Relaxed structures from a DFT study of these cases:
- bulk polar (Pca21) Hf0.5Zr0.5O2; ordered alloy, stress-free
- bulk bcc W; stress-free
- a shorted capacitor of polar (Pca21) Hf0.5Zr0.5O2 (001) between W(110) electrodes; 8 cation planes thick, ordered alloy, bcc W strained to fit the film, abrupt single-domain model

They can include metastable forms, forms that only their symmetry keeps from distorting, and reference structures, such as a clean host or a free molecule. Many lattices were held, and may come from another functional. Learned potentials proposed many of the starting structures, and made any amorphous part.

A periodic stack of film and electrode (24 Hf, 3 N, 93 O, 55 W and 24 Zr atoms), relaxed in r2SCAN+rVV10 with its third lattice vector free:
199
Lattice="5.2453 0 0 0.0046 15.1053 0 -1.9463 1.8046 31.7824" pbc="T T T"
Hf 5.104 10.039 0.045
O 0.769 6.622 0.591
O 3.394 11.019 0.636
O 3.382 0.956 0.655
O 0.765 1.56 0.753
O 3.455 5.998 0.771
O 0.829 11.62 0.813
O 1.409 8.991 1.085
O 4.015 13.623 1.13
O 4.007 3.543 1.167
O 1.364 4.045 1.163
O 4.041 8.635 1.182
O 1.376 14.103 1.151
Hf 0.157 7.61 2.421
Zr 2.748 10.034 2.44
Zr 2.774 15.073 2.433
Hf 0.162 2.621 2.457
Zr 2.786 4.933 2.485
Hf 0.159 12.724 2.463
O 1.914 6.66 3.137
O 4.541 0.946 3.194
O 1.918 1.647 3.193
O 4.549 5.972 3.22
O 4.517 11.029 3.174
O 1.893 11.7 3.225
O 3.855 3.595 3.731
O 1.206 3.989 3.725
O 3.813 8.658 3.692
O 1.166 9.008 3.658
O 3.833 13.691 3.7
O 1.2 14.071 3.715
Zr 2.446 2.609 5.012
Hf -0.171 4.953 5.004
Zr 2.452 7.643 4.965
Hf -0.18 10.001 4.959
Zr 2.45 12.697 5
Hf -0.178 15.037 4.986
O 3.311 0.902 5.694
O 0.678 1.62 5.715
O 3.311 5.939 5.682
O 0.688 6.651 5.701
O 3.328 10.99 5.696
O 0.689 11.679 5.728
O 4.033 8.633 6.234
O 1.391 9.023 6.213
O 4.023 3.591 6.265
O 1.379 3.988 6.259
O 4.03 13.664 6.25
O 1.382 14.06 6.259
Hf 0.164 2.623 7.527
Zr 2.786 4.968 7.525
Hf 0.163 7.663 7.498
Zr 2.778 10.01 7.506
Hf 0.162 12.7 7.518
Zr 2.789 15.044 7.53
O 4.558 0.921 8.228
O 1.932 1.661 8.195
O 4.549 5.972 8.231
O 1.926 6.691 8.19
O 1.908 11.71 8.235
O 4.533 11.022 8.264
O 3.856 3.599 8.79
O 1.214 4.001 8.786
O 3.848 8.645 8.773
O 1.199 9.036 8.757
O 3.854 13.668 8.784
O 1.209 14.062 8.801
Hf -0.179 4.946 10.046
Zr 2.457 7.64 10.027
Hf -0.174 9.998 10.039
Zr 2.445 2.615 10.059
Zr 2.453 12.698 10.057
Hf -0.177 15.032 10.055
O 3.283 0.871 10.696
O 0.66 1.646 10.709
O 3.315 5.94 10.748
O 0.675 6.666 10.715
O 3.324 10.996 10.782
O 0.713 11.656 10.834
O 4.016 3.583 11.317
O 1.373 4.004 11.313
O 4.017 8.645 11.317
O 1.39 9.013 11.275
O 4.027 13.647 11.312
O 1.381 14.044 11.348
Hf 0.15 7.634 12.513
Hf 0.177 2.613 12.571
Zr 2.806 4.934 12.6
Zr 2.741 10.013 12.572
Hf 0.151 12.707 12.591
Zr 2.806 15.063 12.591
O 1.974 1.708 13.149
O -0.626 0.851 13.164
O 1.914 6.679 13.223
O -0.663 5.948 13.263
O -0.741 11.015 13.344
O 1.844 11.651 13.448
O 3.891 3.546 13.844
O 1.235 4.011 13.842
O 1.17 8.996 13.779
O 3.854 13.632 13.837
O 3.823 8.638 13.877
O 1.215 14.063 13.895
Zr 2.408 2.63 15.117
Hf -0.189 4.894 15.112
Zr 2.421 7.542 15.061
Hf -0.196 9.947 15.06
Hf -0.197 15.059 15.113
Zr 2.403 12.805 15.167
O 3.215 15.943 15.527
O 0.614 1.691 15.592
O 3.262 5.825 15.578
O 0.688 6.538 16.012
O 3.662 11.285 15.998
O 1.255 8.905 16.222
O 1.018 11.394 16.181
O 3.931 13.738 16.328
O 3.977 3.53 16.397
O 1.294 4.007 16.403
O 3.884 8.731 16.42
O 1.244 13.967 16.515
Zr 2.447 10.17 17.43
Hf -0.31 12.383 17.531
Hf 0.17 2.634 17.621
Hf 0.067 7.727 17.563
Zr 2.791 15.132 17.585
Zr 2.82 4.768 17.682
O 2.102 1.967 17.892
O 3.768 6.492 18.019
O -0.537 15.872 17.965
N -1.1 10.56 18.689
N 1.566 8.879 18.84
N 3.656 13.472 18.901
W 2.028 2.224 19.989
W 0.574 10.592 20.006
W -0.907 3.625 20.147
W 3.887 6.395 20.063
W 3.333 9.119 20.14
W 2.976 11.873 20.07
W -0.371 16.061 20.096
W 1.409 4.961 20.178
W 0.99 7.612 20.294
W 0.107 13.351 20.251
W 2.511 14.552 20.306
W 3.413 1.56 22.332
W 0.56 2.903 22.332
W 2.92 4.281 22.317
W -0.41 8.438 22.326
W 1.989 9.808 22.304
W -0.863 11.168 22.315
W 0.056 5.646 22.371
W 2.468 7.033 22.363
W 1.525 12.517 22.369
W -1.335 13.911 22.404
W 1.031 15.326 22.391
W -0.887 3.589 24.543
W 1.5 4.977 24.532
W -1.355 6.353 24.536
W 1.987 2.242 24.556
W 1.023 7.735 24.552
W 3.408 9.098 24.558
W 0.555 10.457 24.56
W 2.948 11.837 24.552
W 0.089 13.215 24.582
W 2.462 14.601 24.588
W -0.399 15.964 24.56
W 0.534 2.9 26.74
W 2.95 4.289 26.733
W 0.073 5.653 26.726
W 3.398 1.54 26.81
W 2.441 7.036 26.759
W -0.411 8.412 26.783
W 1.978 9.75 26.796
W -0.883 11.123 26.761
W 1.504 12.507 26.772
W -1.342 13.926 26.81
W 1.036 15.279 26.8
W 1.467 4.879 28.816
W -1.299 6.384 28.838
W 0.171 13.159 28.841
W 1.937 2.311 28.898
W 3.002 11.853 28.898
W -0.971 3.594 29.009
W 1.037 7.628 29.016
W 3.325 8.94 29.032
W 0.514 10.327 28.993
W -0.416 16.06 29.009
W 2.469 14.484 29.059
O -0.583 11.785 30.257
O 2.244 10.532 30.365
O 1.407 16.016 30.373
O -1.267 5.168 30.528
O 1.343 6.057 30.546
O -1.375 15.197 30.625
Zr 0.458 4.425 31.69
Hf 3.091 6.732 31.692
Zr 0.48 14.483 31.686
Hf 3.119 16.87 31.729
Zr 0.592 9.356 31.756

A periodic stack of film and electrode (24 Hf, 3 N, 93 O, 55 W and 24 Zr atoms), relaxed in r2SCAN+rVV10 with its third lattice vector free:
199
Lattice="5.2453 0 0 0.0046 15.1053 0 -0.0217 6.0086 31.8108" pbc="T T T"
Hf 5.156 4.94 0.042
Hf 5.158 15.061 0.074
O 3.418 5.924 0.606
O 0.803 11.568 0.649
O 3.397 0.868 0.732
O 3.446 10.93 0.682
O 0.863 6.507 0.799
O 0.744 1.521 0.951
O 1.424 13.993 1.047
O 4.018 3.511 1.084
O 4.072 13.541 1.065
O 1.388 3.915 1.215
O 4.071 8.524 1.158
O 1.433 9.006 1.165
Zr 2.778 4.978 2.436
Hf 0.161 12.615 2.432
Hf 0.217 7.615 2.48
Zr 2.813 9.941 2.489
Zr 2.762 15.044 2.476
Hf 0.116 2.64 2.556
O 1.941 11.67 3.115
O 4.5 0.92 3.223
O 4.57 5.93 3.161
O 1.957 6.653 3.213
O 4.574 10.955 3.185
O 1.882 1.597 3.251
O 3.811 3.602 3.705
O 1.2 3.987 3.746
O 3.886 8.586 3.729
O 1.239 9.004 3.731
O 3.837 13.634 3.66
O 1.174 14.012 3.652
Zr 2.44 2.591 5.035
Hf 5.071 4.953 5.016
Zr 2.467 7.63 5.041
Hf 5.085 9.952 5.016
Zr 2.458 12.642 4.975
Hf 5.072 15 4.985
O 0.671 1.597 5.709
O 3.316 5.911 5.69
O 0.683 6.649 5.706
O 3.314 10.927 5.654
O 0.69 11.667 5.669
O 3.319 15.97 5.683
O 4.031 13.616 6.222
O 1.39 14.03 6.215
O 4.026 3.563 6.253
O 1.373 3.976 6.269
O 4.03 8.594 6.276
O 1.381 9.009 6.275
Hf 0.164 2.602 7.536
Zr 2.791 4.946 7.549
Hf 0.174 12.667 7.508
Zr 2.793 15.008 7.521
Hf 0.177 7.64 7.555
Zr 2.802 9.977 7.551
O 1.938 1.636 8.176
O 4.574 5.924 8.216
O 1.945 6.679 8.197
O 4.578 10.954 8.203
O 1.945 11.709 8.164
O 4.564 15.992 8.207
O 3.868 3.564 8.786
O 1.222 3.976 8.792
O 3.878 8.595 8.806
O 1.235 9.016 8.813
O 3.87 13.625 8.763
O 1.222 14.042 8.762
Zr 2.454 12.652 10.049
Hf 5.074 14.992 10.037
Zr 2.451 2.588 10.055
Hf 5.076 4.936 10.062
Zr 2.453 7.633 10.091
Hf 5.072 9.957 10.074
O 3.294 5.885 10.694
O 0.669 6.66 10.732
O 3.293 10.912 10.692
O 0.667 11.689 10.699
O 3.302 15.953 10.688
O 0.67 16.718 10.703
O 4.012 3.554 11.313
O 1.374 3.973 11.309
O 4.015 8.582 11.344
O 4.02 13.616 11.298
O 1.373 14.04 11.296
O 1.366 9.016 11.356
Hf 0.171 2.597 12.551
Zr 2.794 4.948 12.587
Hf 0.186 7.64 12.608
Zr 2.81 9.98 12.615
Hf 0.176 12.657 12.56
Zr 2.8 14.998 12.564
O 4.611 5.875 13.191
O 1.98 6.711 13.195
O 4.618 10.905 13.196
O 1.977 11.748 13.156
O 4.584 15.972 13.204
O 1.95 16.747 13.176
O 3.888 3.533 13.85
O 1.24 3.969 13.827
O 3.881 13.607 13.826
O 1.23 14.055 13.833
O 3.91 8.568 13.882
O 1.264 9.031 13.92
Hf 5.064 4.896 15.06
Zr 2.452 7.645 15.139
Hf 5.063 9.969 15.125
Zr 2.417 12.701 15.086
Hf 5.045 14.999 15.073
Zr 2.444 17.639 15.069
O 3.305 5.869 15.612
O 0.653 6.673 15.644
O 3.256 10.92 15.572
O 0.655 11.72 15.624
O 3.242 15.891 15.633
O 0.63 16.714 15.729
O 3.946 3.585 16.426
O 1.345 3.875 16.353
O 3.943 8.671 16.427
O 3.985 13.59 16.385
O 1.277 14.108 16.408
O 1.303 8.955 16.567
Hf 0.022 7.508 17.544
Zr 2.701 4.932 17.583
Zr 2.758 10.142 17.56
Hf 0.185 12.694 17.577
Hf 0.128 17.727 17.571
Zr 2.838 14.83 17.663
O 4.75 10.817 17.934
O 2.137 12.074 17.893
O 0.772 5.678 18.01
O 3.348 6.81 18.036
O 4.117 16.288 18.095
O 1.482 16.354 18.477
W 0.731 5.365 20.014
W 4.902 10.799 19.991
W 2.14 12.289 19.994
W 3.204 6.823 20.054
W 1.344 17.758 20.142
W 3.667 4.004 20.185
W 4.465 13.628 20.176
W 1.554 14.993 20.168
W 4.08 16.374 20.156
W 0.259 8.166 20.322
W 2.592 9.507 20.309
W 2.164 4.714 22.308
W 4.539 6.061 22.345
W 3.575 11.586 22.335
W 0.708 12.919 22.304
W 3.083 14.303 22.337
W 0.249 15.7 22.342
W 2.63 17.05 22.341
W 5.044 18.444 22.33
W 1.678 7.411 22.369
W 4.055 8.834 22.38
W 1.192 10.244 22.371
W 0.703 5.387 24.541
W 3.1 6.758 24.536
W 5.017 10.897 24.55
W 4.549 13.64 24.549
W 1.677 14.988 24.543
W 1.197 17.752 24.534
W 3.568 19.117 24.537
W 0.244 8.133 24.553
W 2.63 9.514 24.565
W 2.161 12.276 24.554
W 4.065 16.377 24.555
W 1.204 10.201 26.742
W 3.61 11.609 26.739
W 2.591 17.042 26.729
W 5.003 18.443 26.738
W 2.149 19.819 26.738
W 4.526 6.097 26.759
W 1.662 7.457 26.778
W 4.072 8.834 26.767
W 0.739 12.983 26.799
W 3.13 14.335 26.785
W 0.244 15.682 26.779
W 2.735 9.629 28.938
W 2.329 12.228 28.853
W 4.067 16.47 28.897
W 1.156 17.779 28.944
W 3.493 19.046 28.855
W 0.633 20.459 28.929
W 2.968 6.769 28.96
W 0.282 8.219 29.013
W 5.17 10.963 28.957
W 1.755 15.087 29.015
W 4.629 13.606 29.11
O 3.743 8.235 30.243
O 4.064 20.493 30.215
N 1.288 6.792 30.294
N 0.986 9.681 30.336
N 3.465 15.094 30.307
O 0.71 14.312 30.647
Zr 2.493 13.632 31.697
Hf 5.084 15.906 31.737
Zr 2.259 8.455 31.768
Zr 2.464 18.507 31.769
